Relaxed point defects in CdSnSb2 (I-42d)

Each is one defect in a periodic cell, named by the atoms that it adds and removes. Nearby atoms may have rearranged, and its site needn't be the most stable one. Unless it was free, the lattice is the bulk crystal's, which may come from another functional.

One interstitial Co atom (Cd12CoSb24Sn12, charge +2, atomic moments summing to 1.3 μB), loosely relaxed in r2SCAN+rVV10:
49
Lattice="3.2653 -9.7959 -6.4522 3.2653 9.7959 -6.4522 9.7959 -3.2653 6.4522" pbc="T T T"
Cd 6.542 -3.253 -9.655
Sn 9.814 -0.021 -9.653
Sb 4.943 -4.856 -8.009
Sb 8.165 -1.645 -8.046
Sb 4.92 1.665 -8.048
Cd 9.826 -3.261 -6.456
Sn 6.56 -6.54 -6.416
Sn 6.537 -0.002 -6.426
Cd 3.346 3.282 -6.405
Sb 8.222 -4.898 -4.851
Sb 4.916 -8.177 -4.822
Sb 14.767 -4.832 -4.801
Sb 4.903 -1.66 -4.846
Sb 11.438 -1.638 -4.839
Sb 8.201 1.629 -4.843
Sb 4.921 4.934 -4.805
Cd 3.298 -6.551 -3.22
Cd 9.812 -6.55 -3.223
Sn 6.532 -3.317 -3.227
Sn 13.072 -3.239 -3.191
Cd 9.754 -0.066 -3.247
Cd 3.316 -0.007 -3.234
Sn 13.099 3.194 -3.166
Sn 6.567 3.257 -3.222
Sb 11.416 -11.46 -1.612
Sb 8.194 -8.162 -1.618
Sb 4.902 -4.937 -1.6
Sb 11.45 -4.938 -1.638
Sb 8.151 -1.674 -1.619
Sb 1.653 -1.616 -1.623
Sb 4.889 1.639 -1.636
Sb 11.336 1.571 -1.576
Sb 8.194 4.928 -1.633
Cd 6.478 -0.053 -0.062
Sn 9.816 -9.793 0.018
Cd 6.559 -6.552 -0.011
Cd 13.038 -6.524 0.026
Sn 9.761 -3.356 -0.017
Sn 3.295 -3.253 -0.001
Cd 0.052 0.022 -0.014
Sn 9.811 3.354 0.073
Co 10.487 0.742 0.863
Sb 11.476 -8.191 1.631
Sb 8.167 -4.985 1.648
Sb 11.416 -1.666 1.562
Sb 4.932 -1.64 1.632
Sb 8.141 1.567 1.566
Cd 6.577 -3.29 3.19
Sn 9.872 -0.033 3.342
